Relaxed point defects in Pt7Ag3 (Amm2)

Each is one defect in a periodic cell, named by the atoms that it adds and removes. Nearby atoms may have rearranged, and its site needn't be the most stable one. Unless it was free, the lattice is the bulk crystal's, which may come from another functional.

One interstitial O atom (Ag21OPt49), relaxed in r2SCAN with the lattice free:
71
Lattice="8.0364 4.0087 0.0036 12.0505 6.0125 -9.8871 12.0502 20.0348 -19.7789" pbc="T T T"
Pt 26.135 26.087 -27.658
Pt 28.155 28.065 -27.736
Pt 22.123 24.058 -25.753
Pt 28.153 26.087 -25.761
Pt 25.993 24.252 -25.617
Pt 22.108 22.045 -23.813
Pt 18.069 22.131 -23.753
Ag 28.154 24.054 -23.78
Ag 20.123 24.056 -23.744
Ag 24.058 24.069 -23.701
Ag 18.09 20.06 -21.854
Ag 22.119 20.053 -21.788
Pt 20.107 22.053 -21.781
Pt 24.103 22.059 -21.775
Ag 22.097 24.056 -21.766
Ag 18.12 18.037 -19.905
Pt 20.06 20.039 -19.867
Pt 16.122 20.113 -19.846
Ag 18.108 22.086 -19.832
Ag 22.124 22.062 -19.783
Pt 24.098 20.068 -19.733
Pt 16.245 18.234 -17.953
Pt 20.022 17.977 -17.88
Pt 21.874 19.866 -17.917
Pt 18.087 16.012 -17.777
Pt 24.086 18.023 -17.839
Pt 12.067 18.061 -17.85
Pt 18.147 20.097 -17.817
O 15.069 17.008 -16.848
Pt 14.074 14.035 -15.869
Pt 20.081 16.027 -15.87
Pt 12.059 16.058 -15.877
Pt 18.104 18.039 -15.866
Pt 18.149 13.968 -15.828
Pt 16.287 15.847 -15.756
Pt 14.104 16.055 -13.961
Pt 14.047 12.041 -13.927
Pt 18.117 12.003 -13.91
Ag 12.072 14.054 -13.874
Pt 18.161 16.008 -13.856
Ag 16.09 13.953 -13.808
Ag 20.122 14.02 -13.836
Ag 14.066 10.041 -11.884
Pt 8.056 12.013 -11.941
Pt 12.068 12.033 -11.87
Pt 20.12 12.026 -11.862
Ag 14.05 14.027 -11.913
Ag 18.106 13.988 -11.896
Pt 16.067 12.019 -11.839
Ag 10.035 11.959 -9.984
Pt 12.078 6.032 -9.859
Ag 10.066 8.023 -9.902
Ag 14.082 8.033 -9.909
Pt 8.027 9.987 -9.902
Pt 12.068 10.019 -9.872
Pt 16.079 10.039 -9.867
Ag 14.045 12.029 -9.897
Pt 8.049 8.011 -7.952
Pt 10.055 6.035 -7.881
Pt 12.064 8.04 -7.941
Pt 10.031 10.026 -7.884
Pt 14.088 10.01 -7.877
Pt 4.031 6.023 -5.998
Pt 8.069 6.008 -5.984
Pt 12.016 6.086 -5.958
Pt 10.043 8.049 -5.962
Pt 14.08 8.025 -5.96
Ag 4.011 4.065 -3.962
Pt 10.053 6.037 -4.019
Pt 4.025 2.06 -2.001
Ag 6.051 4.051 -1.992
